Relaxed structures from a DFT study of Sb on P's site at the intrinsic stacking fault on (111) in GaP (F-43m)

They can include metastable forms, forms that only their symmetry keeps from distorting, and reference structures, such as a clean host or a free molecule. Many lattices were held, and may come from another functional. Learned potentials proposed many of the starting structures, and made any amorphous part.

A periodic cell with the fault and a point defect at one site (96 Ga, 95 P and 1 Sb atoms), relaxed in r2SCAN:
192
Lattice="11.5961 -6.695 0 0 13.3901 0 0 0 25.2799" pbc="T T T"
P 5.791 -3.343 2.341
P 9.663 -3.348 2.344
P 0 0 2.347
P 3.866 0.001 2.344
P 1.935 3.347 2.344
P 9.665 3.346 2.344
P 5.807 3.352 2.341
P 0.001 6.685 2.341
P 7.731 6.696 2.344
P 1.932 10.041 2.344
P 7.731 0 2.351
P 3.866 6.695 2.351
Ga 7.723 -4.459 3.12
Ga 1.935 -1.117 3.13
Ga 5.797 -1.114 3.137
Ga 9.664 -1.119 3.137
Ga 0.001 2.234 3.131
Ga 3.875 2.236 3.12
Ga 7.734 2.232 3.137
Ga 1.934 5.576 3.137
Ga 5.801 5.581 3.137
Ga 9.662 5.578 3.131
Ga 0.001 8.917 3.12
Ga 3.863 8.927 3.137
P 7.716 -4.454 5.48
P 1.934 -1.116 5.494
P 5.796 -1.114 5.504
P 9.664 -1.12 5.504
P 0.001 2.232 5.495
P 3.883 2.241 5.48
P 7.736 2.233 5.504
P 1.935 5.575 5.504
P 5.803 5.581 5.504
P 9.664 5.579 5.495
P 0.001 8.908 5.479
P 3.863 8.928 5.504
Ga 9.644 -5.567 6.255
Ga 3.863 -2.23 6.293
Ga 7.728 -2.231 6.289
Ga 1.954 1.128 6.254
Ga 5.802 1.119 6.289
Ga 9.666 1.112 6.289
Ga 0.002 4.46 6.293
Ga 3.871 4.464 6.289
Ga 7.736 4.465 6.294
Ga 1.933 7.807 6.289
Ga 5.797 7.814 6.289
Ga 0.001 11.134 6.254
P 9.638 -5.564 8.608
P 1.959 1.131 8.608
P 0.001 11.129 8.608
P 3.863 -2.23 8.662
P 7.728 -2.233 8.655
P 5.8 1.119 8.655
P 9.667 1.112 8.655
P 0.001 4.46 8.662
P 3.871 4.462 8.655
P 7.735 4.465 8.662
P 1.932 7.808 8.655
P 5.798 7.814 8.655
Ga 0.001 0 9.254
Ga 7.732 0 9.446
Ga 3.867 6.695 9.447
Ga 5.795 -3.346 9.457
Ga 9.66 -3.348 9.452
Ga 3.868 0.004 9.452
Ga 1.939 3.347 9.451
Ga 5.803 3.349 9.457
Ga 9.668 3.344 9.451
Ga 0.001 6.691 9.457
Ga 7.73 6.699 9.452
Ga 1.93 10.039 9.451
P 5.79 -3.342 11.836
P 9.634 -3.306 11.834
Sb 0 0 11.82
P 3.918 0.005 11.834
P 7.732 0 11.823
P 9.643 3.3 11.834
P 1.964 3.389 11.833
P 5.808 3.352 11.836
P 0.001 6.685 11.836
P 3.867 6.695 11.823
P 7.68 6.7 11.834
P 1.954 9.994 11.833
Ga 3.859 -2.228 12.637
Ga 7.708 -2.209 12.632
Ga 5.831 1.123 12.631
Ga 9.655 1.084 12.631
Ga 0.001 4.455 12.637
Ga 3.889 4.487 12.631
Ga 7.739 4.467 12.637
Ga 1.943 7.779 12.631
Ga 5.767 7.819 12.632
Ga 9.512 -5.492 12.692
Ga 2.085 1.203 12.691
Ga 0.001 10.983 12.691
P 9.636 -5.563 15.049
P 3.86 -2.229 15.015
P 7.725 -2.228 15.01
P 1.961 1.132 15.048
P 5.805 1.119 15.01
P 9.664 1.108 15.01
P 0.001 4.456 15.015
P 3.873 4.467 15.01
P 7.737 4.466 15.015
P 1.934 7.803 15.01
P 5.792 7.814 15.011
P 0.001 11.126 15.049
Ga 5.794 -3.345 15.802
Ga 9.656 -3.334 15.821
Ga 0.001 0 15.773
Ga 3.882 0 15.821
Ga 7.732 0 15.806
Ga 5.804 3.35 15.802
Ga 9.656 3.333 15.821
Ga 1.942 3.362 15.821
Ga 0.001 6.69 15.802
Ga 3.866 6.695 15.806
Ga 7.715 6.695 15.821
Ga 1.941 10.028 15.821
P 0 0 18.147
P 5.797 -3.348 18.168
P 9.661 -3.341 18.18
P 3.872 -0.002 18.18
P 7.73 -0.001 18.171
P 5.798 3.347 18.168
P 9.658 3.342 18.18
P 1.935 3.354 18.18
P -0.001 6.693 18.168
P 3.865 6.694 18.171
P 7.723 6.693 18.18
P 1.937 10.037 18.18
Ga 1.931 -1.115 18.95
Ga 0 2.229 18.95
Ga 9.665 5.58 18.95
Ga 7.728 -4.463 18.959
Ga 5.802 -1.119 18.963
Ga 9.663 -1.111 18.963
Ga 3.867 2.233 18.959
Ga 7.726 2.229 18.963
Ga 1.932 5.584 18.964
Ga 5.794 5.576 18.963
Ga 0 8.924 18.959
Ga 3.869 8.924 18.963
P 7.729 -4.464 21.324
P 1.93 -1.115 21.316
P 5.799 -1.117 21.326
P 9.662 -1.115 21.326
P 0 2.228 21.316
P 3.866 2.232 21.324
P 7.729 2.23 21.326
P 1.932 5.58 21.327
P 5.796 5.578 21.326
P 9.666 5.58 21.316
P -0.001 8.925 21.324
P 3.866 8.925 21.327
Ga 9.663 -5.58 22.107
Ga 3.862 -2.231 22.105
Ga 7.731 -2.232 22.113
Ga 1.932 1.115 22.107
Ga 5.797 1.115 22.113
Ga 9.663 1.116 22.113
Ga -0.001 4.46 22.105
Ga 3.864 4.463 22.113
Ga 7.733 4.464 22.105
Ga 1.932 7.811 22.113
Ga 5.798 7.81 22.113
Ga 0 11.158 22.107
P 9.664 -5.58 24.473
P 3.861 -2.23 24.469
P 7.729 -2.232 24.477
P 1.932 1.115 24.473
P 5.799 1.116 24.477
P 9.664 1.114 24.477
P 0 4.458 24.469
P 3.866 4.463 24.477
P 7.734 4.465 24.469
P 1.933 7.809 24.477
P 5.797 7.811 24.477
P 0 11.158 24.472
Ga 5.793 -3.345 25.257
Ga 9.663 -3.348 25.26
Ga 0 -0.001 25.261
Ga 3.865 0 25.259
Ga 7.731 0 25.265
Ga 1.933 3.347 25.259
Ga 5.803 3.35 25.257
Ga 9.664 3.347 25.259
Ga 0 6.689 25.257
Ga 3.866 6.694 25.265
Ga 7.731 6.695 25.26
Ga 1.932 10.042 25.259

A periodic cell with the fault and a point defect at one site (96 Ga, 95 P and 1 Sb atoms), relaxed in r2SCAN:
192
Lattice="11.5961 -6.695 0 0 13.3901 0 0 0 25.2799" pbc="T T T"
P 5.797 -3.347 2.348
P 0.002 0.001 2.349
P 3.866 0.001 2.35
P 7.73 0.002 2.348
P 1.933 3.347 2.349
P 9.666 3.348 2.347
P 0 6.694 2.348
P 3.867 6.693 2.347
P 7.733 6.696 2.347
P 9.665 -3.347 2.354
P 5.798 3.347 2.354
P 1.934 10.044 2.354
Ga 7.73 -4.462 3.134
Ga 1.934 -1.114 3.139
Ga 5.799 -1.116 3.136
Ga 9.662 -1.114 3.135
Ga 0.002 2.232 3.139
Ga 3.865 2.231 3.139
Ga 7.734 2.234 3.134
Ga 1.933 5.58 3.136
Ga 5.801 5.581 3.134
Ga 9.665 5.58 3.136
Ga 0.001 8.925 3.134
Ga 3.866 8.924 3.135
P 7.728 -4.461 5.499
P 1.934 -1.115 5.503
P 5.8 -1.115 5.502
P 9.661 -1.112 5.499
P 0.001 2.232 5.503
P 3.866 2.232 5.503
P 7.735 2.234 5.499
P 1.934 5.58 5.501
P 5.803 5.581 5.499
P 9.664 5.58 5.501
P 0.001 8.923 5.499
P 3.867 8.923 5.499
Ga 9.66 -5.576 6.282
Ga 7.732 -2.231 6.29
Ga 11.592 -2.228 6.282
Ga 1.934 1.117 6.293
Ga 5.804 1.119 6.282
Ga 9.664 1.117 6.29
Ga 3.871 4.467 6.282
Ga 7.733 4.464 6.29
Ga 1.934 7.812 6.29
Ga 5.8 7.811 6.29
Ga 0.002 11.154 6.282
Ga 3.866 11.153 6.282
P 9.654 -5.575 8.643
P 11.588 -2.224 8.643
P 5.809 1.12 8.644
P 3.875 4.471 8.644
P 0 11.148 8.643
P 3.869 11.148 8.643
P 7.734 -2.232 8.656
P 1.934 1.117 8.657
P 9.664 1.117 8.656
P 7.73 4.463 8.657
P 1.934 7.814 8.656
P 5.8 7.811 8.656
Ga 5.802 -3.348 9.449
Ga 3.884 -0.01 9.416
Ga 7.734 -0.001 9.45
Ga 9.662 3.348 9.45
Ga 1.933 3.369 9.415
Ga 0.002 6.699 9.448
Ga 3.866 6.698 9.449
Ga 7.73 6.694 9.45
Ga 11.58 6.686 9.416
Ga 9.667 -3.348 9.451
Ga 5.797 3.347 9.451
Ga 1.934 10.046 9.452
P 5.801 -3.349 11.827
P 9.667 -3.35 11.832
P 3.89 -0.015 11.781
P 7.733 -0.003 11.827
P 5.795 3.345 11.832
P 9.661 3.346 11.827
P 1.933 3.376 11.781
P 0.001 6.698 11.826
P 3.864 6.698 11.827
P 7.729 6.693 11.827
P 11.572 6.681 11.782
P 1.933 10.047 11.832
Ga 1.933 1.116 12.438
Ga 3.87 -2.231 12.624
Ga 7.733 -2.234 12.627
Ga 5.8 1.11 12.624
Ga 9.663 1.116 12.624
Ga 0.003 4.467 12.624
Ga 3.862 4.467 12.624
Ga 7.728 4.461 12.628
Ga 11.591 4.464 12.624
Ga 1.932 7.814 12.627
Ga 5.798 7.81 12.624
Ga 9.662 7.806 12.624
P 7.738 -2.237 15.005
P 11.575 -2.185 15.006
Sb 1.932 1.116 15.004
P 5.849 1.109 15.006
P 9.663 1.115 15.001
P 11.565 4.422 15.006
P 3.885 4.51 15.005
P 7.722 4.458 15.006
P 1.932 7.82 15.005
P 5.797 7.81 15
P 9.611 7.804 15.006
P 3.896 11.117 15.006
Ga 9.669 -3.351 15.799
Ga 7.761 -0.01 15.8
Ga 11.589 0.031 15.8
Ga 5.792 3.344 15.8
Ga 9.639 3.325 15.8
Ga 3.872 6.726 15.8
Ga 7.699 6.685 15.8
Ga 1.932 10.049 15.799
Ga 5.821 10.02 15.8
Ga 4.017 -0.088 15.862
Ga 1.932 3.523 15.862
Ga 11.444 6.607 15.862
P 5.802 -3.35 18.169
P 9.661 -3.347 18.164
P 3.894 -0.017 18.209
P 7.734 -0.005 18.169
P 5.799 3.348 18.165
P 9.657 3.346 18.169
P 1.932 3.38 18.209
P 0.001 6.7 18.168
P 3.863 6.7 18.168
P 7.726 6.69 18.168
P 11.566 6.678 18.209
P 1.932 10.04 18.164
Ga 11.591 -4.461 18.953
Ga 5.818 -1.129 18.99
Ga 9.667 -1.115 18.956
Ga 3.869 2.234 18.954
Ga 7.73 2.226 18.956
Ga 11.592 2.234 18.956
Ga 1.932 5.602 18.989
Ga 5.793 5.58 18.956
Ga 9.642 5.567 18.989
Ga 3.868 8.929 18.956
Ga 7.731 8.922 18.956
Ga 1.932 12.268 18.953
P 7.732 -4.466 21.323
P 1.933 -1.117 21.321
P 5.809 -1.123 21.347
P 9.665 -1.117 21.323
P -0.001 2.232 21.321
P 3.865 2.231 21.321
P 7.728 2.23 21.323
P 1.932 5.592 21.347
P 5.795 5.577 21.323
P 9.652 5.573 21.346
P -0.001 8.929 21.323
P 3.865 8.929 21.323
Ga 9.663 -5.579 22.113
Ga 3.865 -2.232 22.114
Ga 7.74 -2.238 22.123
Ga 1.932 1.116 22.108
Ga 5.798 1.115 22.114
Ga 9.663 1.116 22.109
Ga -0.001 4.463 22.114
Ga 3.865 4.463 22.114
Ga 7.721 4.458 22.122
Ga 1.932 7.822 22.122
Ga 5.798 7.81 22.109
Ga 0 11.158 22.113
P 9.665 -5.578 24.478
P 3.865 -2.231 24.478
P 7.736 -2.234 24.485
P 1.933 1.116 24.474
P 5.797 1.117 24.478
P 9.664 1.116 24.475
P 0 4.463 24.478
P 3.866 4.462 24.478
P 7.727 4.461 24.484
P 1.933 7.816 24.485
P 5.799 7.81 24.475
P 0.002 11.159 24.478
Ga 5.798 -3.348 25.263
Ga 9.667 -3.349 25.271
Ga 0.001 0 25.264
Ga 3.865 0 25.264
Ga 7.731 0.001 25.263
Ga 1.933 3.347 25.264
Ga 5.796 3.346 25.271
Ga 9.665 3.348 25.262
Ga 0 6.695 25.263
Ga 3.866 6.695 25.263
Ga 7.732 6.695 25.262
Ga 1.934 10.046 25.271

A periodic cell with the fault and a point defect at one site (96 Ga, 95 P and 1 Sb atoms), relaxed in r2SCAN:
192
Lattice="11.5961 -6.695 0 0 13.3901 0 0 0 25.2799" pbc="T T T"
P 5.796 -3.347 2.346
P 9.648 -3.338 2.323
P 0 -0.001 2.341
P 3.866 -0.001 2.341
P 7.729 0.002 2.345
P 1.933 3.348 2.341
P 9.667 3.348 2.346
P 5.815 3.356 2.323
P 0 6.693 2.346
P 3.867 6.692 2.346
P 7.733 6.697 2.346
P 1.934 10.024 2.323
Ga 7.73 -4.461 3.133
Ga 11.576 -4.451 3.102
Ga 5.798 -1.115 3.134
Ga 9.661 -1.115 3.132
Ga 3.887 2.244 3.101
Ga 7.734 2.234 3.133
Ga 1.933 5.578 3.134
Ga 5.802 5.58 3.133
Ga 9.665 5.58 3.135
Ga 0.002 8.925 3.133
Ga 3.865 8.923 3.132
Ga 1.933 12.25 3.102
P 7.732 -4.462 5.5
P 11.569 -4.447 5.457
P 5.802 -1.117 5.503
P 9.664 -1.116 5.5
P 3.893 2.248 5.456
P 7.73 2.233 5.5
P 1.933 5.583 5.503
P 5.799 5.578 5.501
P 9.661 5.578 5.504
P 0.002 8.927 5.5
P 3.865 8.927 5.5
P 1.933 12.243 5.457
Ga 1.933 1.116 6.095
Ga 3.871 -2.231 6.292
Ga 7.735 -2.233 6.297
Ga 5.8 1.112 6.292
Ga 9.664 1.117 6.286
Ga 0.003 4.468 6.292
Ga 3.863 4.467 6.292
Ga 7.728 4.462 6.297
Ga 11.592 4.464 6.292
Ga 1.934 7.815 6.297
Ga 5.799 7.811 6.286
Ga 9.661 7.807 6.292
P 7.738 -2.234 8.665
P 11.572 -2.185 8.663
Sb 1.932 1.117 8.65
P 5.848 1.114 8.663
P 9.663 1.117 8.652
P 11.569 4.421 8.663
P 3.888 4.509 8.663
P 7.723 4.46 8.665
P 1.933 7.82 8.665
P 5.798 7.812 8.652
P 9.612 7.81 8.664
P 3.892 11.116 8.663
Ga 9.667 -3.349 9.467
Ga 4.015 -0.086 9.517
Ga 7.761 -0.005 9.457
Ga 11.586 0.031 9.457
Ga 5.793 3.346 9.467
Ga 9.642 3.325 9.457
Ga 1.932 3.522 9.517
Ga 11.445 6.609 9.517
Ga 3.875 6.726 9.457
Ga 7.699 6.689 9.458
Ga 1.933 10.048 9.467
Ga 5.819 10.02 9.457
P 5.802 -3.35 11.837
P 9.667 -3.349 11.844
P 7.736 -0.001 11.837
P 11.595 0.007 11.837
P 5.793 3.346 11.844
P 9.658 3.345 11.837
P 3.866 6.702 11.837
P 7.725 6.694 11.837
P 1.932 10.048 11.844
P 3.892 -0.015 11.875
P 1.932 3.38 11.875
P 11.568 6.68 11.876
Ga 7.732 -2.232 12.634
Ga 1.932 1.117 12.606
Ga 9.663 1.117 12.637
Ga 7.728 4.463 12.635
Ga 1.932 7.815 12.634
Ga 5.797 7.812 12.637
Ga 11.587 -2.218 12.654
Ga 5.813 1.117 12.654
Ga 3.873 4.477 12.654
Ga 11.588 4.45 12.654
Ga 9.647 7.813 12.654
Ga 3.872 11.146 12.654
P 9.658 -5.575 15.025
P 7.73 -2.23 15.012
P 11.591 -2.227 15.025
P 1.933 1.116 14.992
P 5.804 1.12 15.025
P 9.664 1.117 15.012
P 3.871 4.467 15.025
P 7.732 4.465 15.012
P 1.933 7.81 15.012
P 5.798 7.811 15.013
P 0 11.152 15.025
P 3.866 11.152 15.025
Ga 5.802 -3.35 15.807
Ga 9.659 -3.343 15.811
Ga 0.002 0.002 15.796
Ga 3.864 0.002 15.795
Ga 7.735 0 15.806
Ga 1.933 3.346 15.796
Ga 9.661 3.346 15.806
Ga 5.804 3.351 15.811
Ga 0 6.7 15.806
Ga 3.866 6.699 15.806
Ga 7.727 6.695 15.807
Ga 1.934 10.037 15.811
P 5.8 -3.349 18.169
P 9.663 -3.347 18.173
P 0.002 0.001 18.161
P 3.864 0.001 18.161
P 7.733 -0.001 18.169
P 1.933 3.345 18.161
P 5.799 3.348 18.173
P 9.662 3.346 18.169
P 0 6.697 18.169
P 3.866 6.697 18.169
P 7.729 6.694 18.169
P 1.933 10.041 18.173
Ga 5.797 -1.115 18.949
Ga 1.933 5.577 18.949
Ga 9.665 5.58 18.949
Ga 7.731 -4.465 18.957
Ga 1.933 -1.115 18.953
Ga 9.664 -1.115 18.957
Ga 0.001 2.231 18.953
Ga 3.864 2.231 18.952
Ga 7.731 2.231 18.957
Ga 5.798 5.58 18.957
Ga -0.001 8.927 18.957
Ga 3.867 8.927 18.957
P 7.73 -4.464 21.321
P 1.933 -1.115 21.318
P 5.796 -1.115 21.313
P 9.664 -1.116 21.32
P 0.001 2.231 21.318
P 3.865 2.231 21.318
P 7.732 2.231 21.32
P 1.933 5.576 21.313
P 5.799 5.579 21.321
P 9.667 5.58 21.313
P 0 8.925 21.32
P 3.867 8.926 21.321
Ga 9.664 -5.58 22.104
Ga 3.866 -2.232 22.104
Ga 7.728 -2.23 22.1
Ga 1.933 1.115 22.108
Ga 5.798 1.115 22.104
Ga 9.664 1.116 22.108
Ga 0.001 4.462 22.104
Ga 3.865 4.463 22.104
Ga 7.735 4.465 22.101
Ga 1.934 7.806 22.1
Ga 5.799 7.81 22.109
Ga 0.001 11.158 22.104
P 9.663 -5.579 24.468
P 3.866 -2.233 24.468
P 7.724 -2.228 24.464
P 1.933 1.115 24.473
P 5.798 1.115 24.468
P 9.664 1.116 24.474
P 0 4.463 24.468
P 3.866 4.462 24.468
P 7.738 4.467 24.464
P 1.934 7.802 24.464
P 5.799 7.81 24.474
P 0.001 11.157 24.468
Ga 9.656 -3.343 25.243
Ga 5.806 3.351 25.243
Ga 1.934 10.033 25.243
Ga 5.797 -3.347 25.26
Ga 3.867 -0.002 25.257
Ga 7.73 0.001 25.259
Ga 1.933 3.349 25.257
Ga 9.666 3.348 25.259
Ga 0 6.693 25.259
Ga 3.867 6.692 25.259
Ga 7.733 6.696 25.259
Ga 11.595 6.693 25.256

A periodic cell with the fault and a point defect at one site (96 Ga, 95 P and 1 Sb atoms), relaxed in r2SCAN:
192
Lattice="11.5961 -6.695 0 0 13.3901 0 0 0 25.2799" pbc="T T T"
Ga 5.81 -3.354 -0.001
Ga 5.789 3.341 -0.002
Ga 0.001 6.706 -0.002
P 3.866 6.695 2.35
P 5.803 -3.35 2.361
P 9.664 -3.349 2.355
P 0 0 2.351
P 3.865 0.001 2.355
P 7.731 0 2.35
P 1.934 3.346 2.355
P 5.794 3.345 2.361
P 9.665 3.348 2.355
P 0.001 6.7 2.36
P 7.732 6.696 2.356
P 1.932 10.043 2.355
Ga 7.734 -4.465 3.147
Ga 1.933 -1.115 3.141
Ga 5.799 -1.115 3.139
Ga 9.663 -1.116 3.139
Ga 0.001 2.231 3.141
Ga 3.863 2.23 3.147
Ga 7.732 2.231 3.139
Ga 1.934 5.579 3.139
Ga 5.798 5.58 3.139
Ga 9.665 5.58 3.141
Ga 0.001 8.93 3.147
Ga 3.866 8.926 3.139
P 7.732 -4.464 5.511
P 1.932 -1.115 5.506
P 5.798 -1.114 5.503
P 9.663 -1.116 5.503
P 0 2.231 5.506
P 3.865 2.232 5.51
P 7.732 2.231 5.503
P 1.934 5.579 5.503
P 5.799 5.581 5.503
P 9.665 5.58 5.506
P 0 8.928 5.511
P 3.865 8.927 5.503
Ga 9.665 -5.579 6.296
Ga 3.866 -2.231 6.288
Ga 7.73 -2.23 6.291
Ga 1.933 1.116 6.296
Ga 5.8 1.117 6.291
Ga 9.663 1.115 6.291
Ga 0.001 4.464 6.287
Ga 3.867 4.465 6.291
Ga 7.731 4.464 6.288
Ga 1.934 7.81 6.291
Ga 5.797 7.812 6.292
Ga 0.001 11.16 6.296
P 9.664 -5.579 8.66
P 3.867 -2.232 8.651
P 7.729 -2.229 8.655
P 1.933 1.116 8.659
P 5.801 1.117 8.655
P 9.663 1.114 8.655
P 0 4.466 8.65
P 3.868 4.466 8.655
P 7.729 4.463 8.651
P 1.934 7.809 8.655
P 5.796 7.812 8.655
P 0 11.159 8.659
Ga 5.799 -3.347 9.449
Ga 9.664 -3.342 9.442
Ga 3.87 -0.001 9.442
Ga 5.798 3.348 9.449
Ga 9.66 3.345 9.442
Ga 1.933 3.353 9.442
Ga 0.001 6.696 9.449
Ga 7.727 6.694 9.442
Ga 1.937 10.041 9.442
Ga 0 0.001 9.454
Ga 7.731 0.001 9.452
Ga 3.866 6.696 9.452
P 5.799 -3.347 11.827
P 9.663 -3.337 11.815
P 0 0 11.831
P 3.875 -0.004 11.815
P 7.731 0 11.829
P 5.798 3.347 11.827
P 9.655 3.342 11.815
P 1.934 3.358 11.815
P 0 6.696 11.827
P 3.866 6.695 11.828
P 7.721 6.691 11.815
P 1.942 10.037 11.815
Ga 9.646 -5.569 12.593
Ga 3.866 -2.231 12.621
Ga 7.73 -2.231 12.624
Ga 1.95 1.126 12.593
Ga 5.799 1.116 12.623
Ga 9.664 1.115 12.623
Ga 0 4.464 12.621
Ga 3.866 4.464 12.623
Ga 7.731 4.463 12.621
Ga 1.933 7.81 12.623
Ga 5.797 7.811 12.623
Ga 0 11.138 12.593
P 9.638 -5.565 14.959
P 3.87 -2.234 15
P 7.733 -2.231 15.001
P 1.96 1.131 14.959
P 5.799 1.114 15.001
P 9.663 1.117 15.001
P 0 4.468 14.999
P 3.864 4.464 15.001
P 7.727 4.461 15
P 1.935 7.812 15.001
P 5.799 7.809 15.001
P 0.001 11.128 14.959
Ga 0.001 0 15.609
Ga 5.804 -3.35 15.796
Ga 9.669 -3.344 15.793
Ga 3.868 -0.006 15.793
Ga 7.732 0 15.791
Ga 5.794 3.345 15.795
Ga 9.658 3.35 15.793
Ga 1.928 3.352 15.792
Ga 0.001 6.7 15.795
Ga 3.867 6.695 15.791
Ga 7.731 6.689 15.793
Ga 1.939 10.045 15.793
P 5.805 -3.352 18.162
P 9.641 -3.303 18.163
Sb 0 0 18.165
P 3.916 -0.004 18.164
P 7.731 -0.001 18.158
P 5.792 3.342 18.162
P 9.635 3.305 18.164
P 1.955 3.392 18.163
P 0 6.702 18.162
P 3.865 6.694 18.157
P 7.68 6.691 18.164
P 1.961 10 18.164
Ga 7.734 -4.466 18.957
Ga 2.086 -1.204 19.018
Ga 5.829 -1.125 18.954
Ga 9.657 -1.087 18.954
Ga 3.862 2.229 18.957
Ga 7.709 2.209 18.955
Ga 0 2.407 19.018
Ga 9.512 5.491 19.018
Ga 1.94 5.608 18.954
Ga 5.768 5.569 18.955
Ga 0 8.93 18.957
Ga 3.888 8.905 18.954
P 7.73 -4.464 21.322
P 5.803 -1.122 21.324
P 9.666 -1.111 21.324
P 3.868 2.231 21.322
P 7.726 2.229 21.325
P 1.932 5.584 21.324
P 5.794 5.573 21.324
P 0.001 8.924 21.322
P 3.872 8.924 21.324
P 1.963 -1.134 21.366
P 0 2.265 21.366
P 9.634 5.561 21.366
Ga 9.659 -5.577 22.111
Ga 3.888 -2.245 22.146
Ga 7.737 -2.231 22.113
Ga 1.938 1.118 22.11
Ga 5.798 1.11 22.113
Ga 9.66 1.118 22.112
Ga 7.71 4.45 22.147
Ga 0.001 4.487 22.146
Ga 3.861 4.464 22.112
Ga 1.937 7.813 22.112
Ga 5.799 7.804 22.113
Ga 0.001 11.152 22.11
P 9.664 -5.58 24.479
P 3.879 -2.24 24.504
P 7.735 -2.234 24.479
P 1.935 1.115 24.478
P 5.797 1.113 24.479
P 9.664 1.118 24.479
P 0.002 4.476 24.503
P 3.864 4.461 24.479
P 7.72 4.455 24.504
P 1.934 7.813 24.479
P 5.802 7.808 24.479
P 0.002 11.157 24.478
Ga 9.665 -3.348 25.27
Ga 0.001 -0.001 25.265
Ga 3.867 -0.001 25.27
Ga 7.732 -0.001 25.265
Ga 1.934 3.346 25.27
Ga 9.665 3.347 25.271
Ga 3.866 6.694 25.265
Ga 7.732 6.693 25.271
Ga 1.935 10.042 25.27
